Relaxed structures from a DFT study of rutile TiO2 with 2 Al for Ti and 1 O vacancy in 16 formula units; lowest arrangement found, (110) film clamped to the lattice of RuO2

They can include metastable forms, forms that only their symmetry keeps from distorting, and reference structures, such as a clean host or a free molecule. Many lattices were held, and may come from another functional. Learned potentials proposed many of the starting structures, and made any amorphous part.

A crystal, started in the rutile structure (Al2Ti14O31), relaxed in PBEsol while clamped as a (110) film:
{"group": "Cm", "cell": {"a": 12.375, "b": 12.509, "c": 8.924, "beta": 133.88}, "sites": [["Al", "2a", 0.1383, 0.5, 0.508], ["Al", "2a", 0.3812, 0.5, 0.5076], ["O", "2a", 0.094, 0, 0.6818], ["O", "2a", 0.1017, 0.5, 0.6835], ["O", "2a", 0.1659, 0, 0.3176], ["O", "2a", 0.1663, 0.5, 0.3204], ["O", "2a", 0.3567, 0.5, 0.7006], ["O", "2a", 0.3877, 0.5, 0.2906], ["O", "2a", 0.4156, 0, 0.2902], ["O", "4b", 0.1057, 0.2504, 0.2003], ["O", "4b", 0.1176, 0.4036, 0.9843], ["O", "4b", 0.1329, 0.3502, 0.5031], ["O", "4b", 0.1358, 0.1476, 0.5071], ["O", "4b", 0.1365, 0.0963, 0.0049], ["O", "4b", 0.1589, 0.2501, 0.807], ["O", "4b", 0.3564, 0.2498, 0.2014], ["O", "4b", 0.3794, 0.0968, 0.9847], ["O", "4b", 0.3812, 0.3492, 0.5033], ["O", "4b", 0.3825, 0.4036, 0.0061], ["O", "4b", 0.3863, 0.1472, 0.5093], ["O", "4b", 0.4084, 0.2548, 0.8068], ["Ti", "2a", 0.0288, 0.5, 0.0475], ["Ti", "2a", 0.083, 0, 0.4398], ["Ti", "2a", 0.2316, 0.5, 0.9657], ["Ti", "2a", 0.243, 0, 0.9655], ["Ti", "2a", 0.3689, 0, 0.4383], ["Ti", "2a", 0.496, 0.5, 0.9835], ["Ti", "4b", 0.1156, 0.2477, 0.0022], ["Ti", "4b", 0.244, 0.2548, 0.5047], ["Ti", "4b", 0.3672, 0.2515, 0.0038], ["Ti", "4b", 0.4934, 0.2507, 0.5048]]}

A crystal, started in the rutile structure (Al2Ti14O31), relaxed in r2SCAN+rVV10 while clamped as a (110) film:
{"group": "Cm", "cell": {"a": 12.424, "b": 12.512, "c": 8.924, "beta": 134.11}, "sites": [["Al", "2a", 0.1248, 0, 0.4924], ["Al", "2a", 0.3676, 0, 0.4929], ["O", "2a", 0.0907, 0.5, 0.7089], ["O", "2a", 0.1194, 0, 0.7093], ["O", "2a", 0.1505, 0, 0.3001], ["O", "2a", 0.3402, 0, 0.68], ["O", "2a", 0.3419, 0.5, 0.682], ["O", "2a", 0.4045, 0, 0.3179], ["O", "2a", 0.4135, 0.5, 0.3166], ["O", "4b", 0.0956, 0.2448, 0.1929], ["O", "4b", 0.122, 0.3522, 0.4924], ["O", "4b", 0.1243, 0.1495, 0.4973], ["O", "4b", 0.1246, 0.0964, 0.9938], ["O", "4b", 0.1276, 0.4036, 0.0168], ["O", "4b", 0.1492, 0.25, 0.7991], ["O", "4b", 0.3454, 0.25, 0.1924], ["O", "4b", 0.37, 0.4036, 0.9934], ["O", "4b", 0.3714, 0.3526, 0.4912], ["O", "4b", 0.3719, 0.1504, 0.4972], ["O", "4b", 0.3893, 0.0968, 0.0166], ["O", "4b", 0.3996, 0.2493, 0.8007], ["Ti", "2a", 0.0071, 0, 0.0162], ["Ti", "2a", 0.1369, 0.5, 0.5595], ["Ti", "2a", 0.2599, 0.5, 0.0337], ["Ti", "2a", 0.272, 0, 0.0339], ["Ti", "2a", 0.4243, 0.5, 0.5608], ["Ti", "2a", 0.4761, 0, 0.9538], ["Ti", "4b", 0.1093, 0.2477, 0.998], ["Ti", "4b", 0.234, 0.2445, 0.4952], ["Ti", "4b", 0.3587, 0.2519, 0.9952], ["Ti", "4b", 0.4829, 0.2486, 0.4945]]}

A crystal, started in the rutile structure (Al2Ti14O31), relaxed in LDA while clamped as a (110) film:
{"group": "Cm", "cell": {"a": 12.31, "b": 12.415, "c": 8.848, "beta": 134.07}, "sites": [["Al", "2a", 0.1378, 0.5, 0.5075], ["Al", "2a", 0.3804, 0.5, 0.5073], ["O", "2a", 0.0933, 0, 0.6809], ["O", "2a", 0.1005, 0.5, 0.6823], ["O", "2a", 0.1654, 0.5, 0.3195], ["O", "2a", 0.1655, 0, 0.3177], ["O", "2a", 0.3565, 0.5, 0.701], ["O", "2a", 0.3856, 0.5, 0.2896], ["O", "2a", 0.4157, 0, 0.289], ["O", "4b", 0.1051, 0.2504, 0.1999], ["O", "4b", 0.1171, 0.4034, 0.9834], ["O", "4b", 0.1322, 0.35, 0.5031], ["O", "4b", 0.1348, 0.1477, 0.5067], ["O", "4b", 0.1372, 0.0962, 0.006], ["O", "4b", 0.159, 0.2501, 0.8075], ["O", "4b", 0.3555, 0.2498, 0.2007], ["O", "4b", 0.3789, 0.0969, 0.9833], ["O", "4b", 0.3806, 0.3491, 0.5033], ["O", "4b", 0.3828, 0.4037, 0.0073], ["O", "4b", 0.3855, 0.1472, 0.5091], ["O", "4b", 0.4086, 0.2551, 0.8078], ["Ti", "2a", 0.0277, 0.5, 0.0448], ["Ti", "2a", 0.082, 0, 0.4397], ["Ti", "2a", 0.2327, 0.5, 0.967], ["Ti", "2a", 0.244, 0, 0.9669], ["Ti", "2a", 0.3689, 0, 0.4384], ["Ti", "2a", 0.4977, 0.5, 0.9862], ["Ti", "4b", 0.118, 0.2478, 0.0029], ["Ti", "4b", 0.2451, 0.255, 0.5052], ["Ti", "4b", 0.3693, 0.2515, 0.004], ["Ti", "4b", 0.4945, 0.2507, 0.5051]]}
